Relaxed structures: Pm-3m LaPb3(111) on P-6c2 BaTiSi3O9(0001)

2 cells of LaPb3(111) on 2 of BaTiSi3O9(0001), with [10-1] along [11-20]; the film is strained by −4.7% and −4.7% in the plane and +3.9% along its normal. The learned potential PET-MAD placed the film on the substrate, for up to three pairs of terminations. DFT then relaxed up to 6 Å on each side of the interface, with the rest of the substrate held and the rest of the film rigid, and the same atoms of each slab alone.

The interface (8 Ba, 10 La, 72 O, 30 Pb, 24 Si and 8 Ti atoms), relaxed in r2SCAN+rVV10:
152
Lattice="6.6303 0 0 0 11.4841 0 0 0 48" pbc="T T F"
O 3.287 9.592 7.319
O 6.511 2.586 7.416
O 5.566 5.208 7.603
Ti 6.35 3.944 8.523
Ba 0.018 0.508 8.582
Ba 3.499 5.801 8.608
Ti 3.304 9.646 8.962
O 0.952 5.213 9.575
O 4.174 11.181 9.635
O 4.8 3.751 9.673
O 4.162 8.155 9.715
O 1.562 9.628 9.669
O 0.729 2.524 9.876
Si 0.567 5.941 10.951
O 5.629 6.492 10.984
O 1.503 7.313 11.027
Si 3.819 0.321 11.104
O 2.272 0.823 11.109
Si 4.476 3.18 11.133
Si 4.982 7.986 11.112
Si 1.152 8.904 11.069
O 4.835 1.585 11.249
Si 1.607 2.352 11.177
O 6.168 9.096 11.182
O 2.867 3.378 11.319
O 0.883 5.139 12.318
O 4.175 10.841 12.333
O 5.099 3.976 12.37
O 4.054 8.08 12.411
O 1.754 9.635 12.363
O 0.744 2.346 12.533
Ba 0 0 13.51
Ti 0 3.828 13.51
Ba 3.315 5.742 13.51
Ti 3.315 9.57 13.51
O 5.883 2.409 14.614
O 1.603 3.89 14.614
O 5.775 5.185 14.614
O 2.568 8.151 14.614
O 4.918 9.633 14.614
O 2.46 10.927 14.614
Si 2.817 0.252 15.956
O 4.362 0.796 15.956
O 1.823 1.566 15.956
Si 5.003 2.313 15.956
Si 2.125 3.176 15.956
O 3.76 3.38 15.956
Si 6.132 5.994 15.956
O 1.047 6.538 15.956
O 5.138 7.308 15.956
Si 1.688 8.056 15.956
Si 5.44 8.918 15.956
O 0.445 9.122 15.956
O 5.883 2.409 17.298
O 1.603 3.89 17.298
O 5.775 5.185 17.298
O 2.568 8.151 17.298
O 4.918 9.633 17.298
O 2.46 10.927 17.298
Ba 0 0 18.402
Ti 0 3.828 18.402
Ba 3.315 5.742 18.402
Ti 3.315 9.57 18.402
O 0.747 2.409 19.506
O 5.028 3.89 19.506
O 0.855 5.185 19.506
O 4.062 8.151 19.506
O 1.713 9.633 19.506
O 4.171 10.927 19.506
Si 3.813 0.252 20.848
O 2.268 0.796 20.848
O 4.807 1.566 20.848
Si 1.627 2.313 20.848
Si 4.505 3.176 20.848
O 2.871 3.38 20.848
Si 0.498 5.994 20.848
O 5.583 6.538 20.848
O 1.492 7.308 20.848
Si 4.942 8.056 20.848
Si 1.19 8.918 20.848
O 6.186 9.122 20.848
O 0.731 2.399 22.177
O 5.034 3.867 22.207
O 0.841 5.196 22.194
O 4.073 8.157 22.201
O 1.72 9.595 22.209
O 4.176 10.912 22.167
Ba 0.039 0.031 23.277
Ti 0.03 3.822 23.289
Ba 3.393 5.784 23.348
Ti 3.331 9.588 23.295
O 1.707 3.915 24.236
O 4.94 9.82 24.343
O 2.491 11.002 24.31
O 6.004 2.413 24.53
O 5.866 5.099 24.487
O 2.728 8.195 24.583
O 5.253 7.397 25.3
O 0.535 9.189 25.497
O 1.849 1.621 25.631
Si 2.152 3.22 25.605
O 3.785 3.402 25.633
Si 5.548 8.978 25.553
Si 2.812 0.309 25.659
Si 6.118 6.074 25.735
O 4.386 0.825 25.825
Si 5.045 2.36 25.826
O 1.062 6.59 25.902
Si 1.741 8.139 25.864
O 1.488 3.924 26.876
O 5.075 9.447 27.003
O 2.567 10.962 27.004
Pb 4.572 5.557 27.93
La 4.411 10.989 28.402
Pb 5.805 2.675 28.466
La 1.327 5.25 28.604
Pb 2.408 8.368 28.559
Pb 1.051 11.369 28.999
Pb 2.763 2.393 29.226
Pb 5.951 7.981 29.214
Pb 3.053 0.496 31.78
Pb 3.137 6.239 31.758
Pb 6.356 0.466 31.926
Pb 1.464 3.431 31.904
La 4.806 3.364 31.918
Pb 6.411 6.238 31.854
La 1.46 9.086 31.896
Pb 4.748 9.154 31.87
La 1.507 1.449 34.819
Pb 4.822 1.449 34.819
Pb 3.165 4.321 34.819
Pb 6.48 4.321 34.819
Pb 1.507 7.191 34.819
La 4.822 7.191 34.819
Pb 3.165 10.062 34.819
Pb 6.48 10.062 34.819
La 1.502 5.274 37.646
La 4.817 11.016 37.646
Pb 4.82 5.314 37.749
Pb 1.505 11.056 37.749
Pb 3.123 2.381 37.758
Pb 6.517 2.377 37.755
Pb 3.202 8.119 37.755
Pb 6.438 8.123 37.758
La 4.819 3.362 40.425
La 1.503 9.104 40.425
Pb 3.173 0.483 40.779
Pb 6.477 0.493 40.775
Pb 1.509 3.365 40.77
Pb 3.162 6.235 40.775
Pb 6.488 6.225 40.779
Pb 4.824 9.108 40.77

The strained slab of Pm-3m LaPb3(111) alone (10 La and 30 Pb atoms), relaxed in r2SCAN+rVV10:
40
Lattice="6.6303 0 0 0 11.4841 0 0 0 25.6" pbc="T T F"
Pb 3.064 2.667 6.852
Pb 6.321 2.668 6.85
Pb 4.69 5.497 6.878
Pb 3.006 8.41 6.85
Pb 6.38 8.409 6.852
Pb 1.375 11.239 6.878
La 1.375 5.521 7.158
La 4.691 11.263 7.158
Pb 3.008 0.747 9.839
Pb 6.375 0.747 9.837
Pb 1.375 3.543 9.81
Pb 3.06 6.489 9.837
Pb 6.323 6.49 9.839
Pb 4.691 9.284 9.81
La 4.691 3.613 10.001
La 1.376 9.355 10.001
La 1.375 1.687 12.798
Pb 4.69 1.687 12.798
Pb 3.033 4.558 12.798
Pb 6.348 4.558 12.798
Pb 1.375 7.429 12.798
La 4.69 7.429 12.798
Pb 3.033 10.3 12.798
Pb 6.348 10.3 12.798
La 1.37 5.511 15.625
La 4.685 11.253 15.625
Pb 2.991 2.618 15.737
Pb 6.385 2.614 15.734
Pb 4.688 5.552 15.728
Pb 3.07 8.356 15.734
Pb 6.306 8.36 15.737
Pb 1.373 11.294 15.728
La 4.687 3.599 18.404
La 1.371 9.341 18.404
Pb 1.377 3.603 18.749
Pb 4.692 9.345 18.749
Pb 3.041 0.721 18.758
Pb 6.346 0.731 18.754
Pb 3.03 6.473 18.754
Pb 6.356 6.463 18.758

The interface (8 Ba, 10 La, 72 O, 30 Pb, 24 Si and 8 Ti atoms), relaxed in r2SCAN+rVV10:
152
Lattice="6.6303 0 0 0 11.4841 0 0 0 48" pbc="T T F"
O 3.554 8.343 7.288
O 2.045 10.373 7.323
O 0.814 4.383 7.355
O 0.05 8.93 7.543
O 4.035 0.844 7.709
O 5.469 6.7 7.694
O 1.56 1.617 7.779
O 3.432 3.437 7.826
Si 1.844 8.667 7.819
O 1.502 6.851 7.944
Si 5.13 8.36 7.878
Si 2.491 0.216 8.088
Si 1.742 3.242 8.1
Si 0.216 5.853 8.072
Si 4.442 2.274 8.278
O 5.651 2.464 9.219
O 2.113 8.742 9.44
O 4.833 9.119 9.351
O 6.265 5.265 9.481
O 1.713 3.599 9.654
O 2.567 11.393 9.66
Ba 3.454 5.965 10.089
Ti 3.322 9.61 10.541
Ba 0.005 11.218 10.475
Ti 0.069 3.872 10.691
O 5.024 3.901 11.627
O 0.674 2.356 11.694
O 0.936 5.13 11.723
O 4.02 8.14 11.662
O 1.758 9.71 11.74
O 4.236 10.914 11.668
Si 3.813 0.252 13
O 2.268 0.796 13
O 4.807 1.566 13
Si 1.627 2.313 13
Si 4.505 3.176 13
O 2.871 3.38 13
Si 0.498 5.994 13
O 5.583 6.538 13
O 1.492 7.308 13
Si 4.942 8.056 13
Si 1.19 8.918 13
O 6.186 9.122 13
O 0.747 2.409 14.342
O 5.028 3.89 14.342
O 0.855 5.185 14.342
O 4.062 8.151 14.342
O 1.713 9.633 14.342
O 4.171 10.927 14.342
Ba 0 0 15.446
Ti 0 3.828 15.446
Ba 3.315 5.742 15.446
Ti 3.315 9.57 15.446
O 5.883 2.409 16.55
O 1.603 3.89 16.55
O 5.775 5.185 16.55
O 2.568 8.151 16.55
O 4.918 9.633 16.55
O 2.46 10.927 16.55
Si 2.817 0.252 17.892
O 4.362 0.796 17.892
O 1.823 1.566 17.892
Si 5.003 2.313 17.892
Si 2.125 3.176 17.892
O 3.76 3.38 17.892
Si 6.132 5.994 17.892
O 1.047 6.538 17.892
O 5.138 7.308 17.892
Si 1.688 8.056 17.892
Si 5.44 8.918 17.892
O 0.445 9.122 17.892
O 5.883 2.409 19.234
O 1.603 3.89 19.234
O 5.775 5.185 19.234
O 2.568 8.151 19.234
O 4.918 9.633 19.234
O 2.46 10.927 19.234
Ba 0 0 20.338
Ti 0 3.828 20.338
Ba 3.315 5.742 20.338
Ti 3.315 9.57 20.338
O 0.745 2.352 21.348
O 5.077 3.978 21.5
O 0.888 5.181 21.503
O 4.031 8.082 21.51
O 1.69 9.656 21.465
O 4.185 10.864 21.53
O 2.833 3.377 22.618
O 4.819 1.613 22.675
Si 1.594 2.316 22.707
Si 4.448 3.203 22.744
Si 3.838 0.32 22.771
O 2.286 0.812 22.793
O 1.502 7.358 22.839
Si 4.953 7.972 22.807
Si 1.125 8.943 22.773
O 6.133 9.096 22.784
Si 0.586 5.99 22.855
O 5.643 6.493 22.907
O 0.687 2.47 24.002
O 1.608 9.69 24.149
O 4.813 3.806 24.2
O 1.001 5.214 24.213
O 4.123 8.116 24.221
O 4.202 11.133 24.228
Ti 3.295 9.648 24.899
Ti 6.451 3.97 25.147
Ba 0.049 0.427 25.542
Ba 3.421 5.766 25.54
O 5.761 5.146 26.317
O 0.107 2.787 26.468
O 3.11 9.702 26.583
La 6.233 4.025 28.372
Pb 6.285 9.67 28.728
Pb 2.93 3.924 28.842
Pb 1.272 6.892 28.763
Pb 4.6 1.135 28.882
La 2.974 9.753 28.922
Pb 1.293 1.111 29.007
Pb 4.596 6.891 28.978
Pb 1.31 4.973 31.573
Pb 6.285 2.099 31.687
Pb 4.641 4.967 31.677
Pb 2.97 7.785 31.74
Pb 1.288 10.738 31.759
Pb 4.646 10.735 31.754
La 2.981 2.122 31.914
La 6.293 7.866 31.88
Pb 2.983 0.2 34.723
La 6.298 0.2 34.723
Pb 1.326 3.071 34.723
Pb 4.641 3.071 34.723
La 2.983 5.942 34.723
Pb 6.298 5.942 34.723
Pb 1.326 8.813 34.723
Pb 4.641 8.813 34.723
La 6.293 4.024 37.55
La 2.978 9.766 37.55
Pb 1.284 1.131 37.663
Pb 4.678 1.127 37.659
Pb 2.981 4.064 37.653
Pb 1.363 6.869 37.659
Pb 4.599 6.873 37.663
Pb 6.296 9.807 37.653
La 2.979 2.112 40.329
La 6.295 7.854 40.329
Pb 6.3 2.116 40.674
Pb 1.323 4.985 40.679
Pb 4.649 4.975 40.683
Pb 2.985 7.858 40.674
Pb 1.334 10.717 40.683
Pb 4.638 10.727 40.679

The slab of P-6c2 BaTiSi3O9(0001) alone (8 Ba, 72 O, 24 Si and 8 Ti atoms), relaxed in r2SCAN+rVV10:
112
Lattice="6.6303 0 0 0 11.4841 0 0 0 33.6" pbc="T T F"
O 0.814 4.383 7.248
O 3.554 8.343 7.181
O 2.045 10.373 7.216
O 0.05 8.93 7.436
O 4.035 0.844 7.602
O 5.469 6.7 7.587
O 1.56 1.617 7.672
O 3.432 3.437 7.719
Si 1.844 8.667 7.712
O 1.502 6.851 7.837
Si 5.13 8.36 7.771
Si 2.491 0.216 7.981
Si 1.742 3.242 7.993
Si 0.216 5.853 7.965
Si 4.442 2.274 8.171
O 5.651 2.464 9.112
O 4.833 9.119 9.244
O 2.113 8.742 9.332
O 6.265 5.265 9.374
O 1.713 3.599 9.547
O 2.567 11.393 9.553
Ba 3.454 5.965 9.982
Ti 3.322 9.61 10.434
Ba 0.005 11.218 10.368
Ti 0.069 3.872 10.584
O 5.024 3.901 11.52
O 0.674 2.356 11.587
O 0.936 5.13 11.616
O 4.02 8.14 11.555
O 1.758 9.71 11.633
O 4.236 10.914 11.561
Si 3.813 0.252 12.893
O 2.268 0.796 12.893
O 4.807 1.566 12.893
Si 1.627 2.313 12.893
Si 4.505 3.176 12.893
O 2.871 3.38 12.893
Si 0.498 5.994 12.893
O 5.583 6.538 12.893
O 1.492 7.308 12.893
Si 4.942 8.056 12.893
Si 1.19 8.918 12.893
O 6.186 9.122 12.893
O 0.747 2.409 14.235
O 5.028 3.89 14.235
O 0.855 5.185 14.235
O 4.062 8.151 14.235
O 1.713 9.633 14.235
O 4.171 10.927 14.235
Ba 0 0 15.339
Ti 0 3.828 15.339
Ba 3.315 5.742 15.339
Ti 3.315 9.57 15.339
O 5.883 2.409 16.443
O 1.603 3.89 16.443
O 5.775 5.185 16.443
O 2.568 8.151 16.443
O 4.918 9.633 16.443
O 2.46 10.927 16.443
Si 2.817 0.252 17.785
O 4.362 0.796 17.785
O 1.823 1.566 17.785
Si 5.003 2.313 17.785
Si 2.125 3.176 17.785
O 3.76 3.38 17.785
Si 6.132 5.994 17.785
O 1.047 6.538 17.785
O 5.138 7.308 17.785
Si 1.688 8.056 17.785
Si 5.44 8.918 17.785
O 0.445 9.122 17.785
O 5.883 2.409 19.127
O 1.603 3.89 19.127
O 5.775 5.185 19.127
O 2.568 8.151 19.127
O 4.918 9.633 19.127
O 2.46 10.927 19.127
Ba 0 0 20.231
Ti 0 3.828 20.231
Ba 3.315 5.742 20.231
Ti 3.315 9.57 20.231
O 0.733 2.349 21.219
O 4.048 8.086 21.332
O 5.088 3.98 21.368
O 0.886 5.154 21.398
O 1.742 9.638 21.37
O 4.184 10.854 21.396
O 2.849 3.376 22.425
O 4.829 1.602 22.507
Si 3.828 0.325 22.633
O 2.279 0.818 22.626
Si 1.598 2.338 22.574
Si 4.459 3.195 22.611
Si 4.972 7.977 22.634
O 6.155 9.094 22.579
O 5.632 6.487 22.736
O 1.5 7.325 22.715
Si 1.144 8.917 22.672
Si 0.571 5.95 22.767
O 0.725 2.497 23.879
O 4.143 8.132 24.029
O 4.783 3.779 24.067
O 0.962 5.199 24.126
O 1.568 9.647 24.066
O 4.192 11.169 24.093
Ti 3.309 9.644 24.781
Ba 6.617 0.515 25.229
Ti 6.344 3.969 25.204
Ba 3.457 5.801 25.195
O 5.603 5.268 26.1
O 6.473 2.626 26.327
O 3.299 9.6 26.425
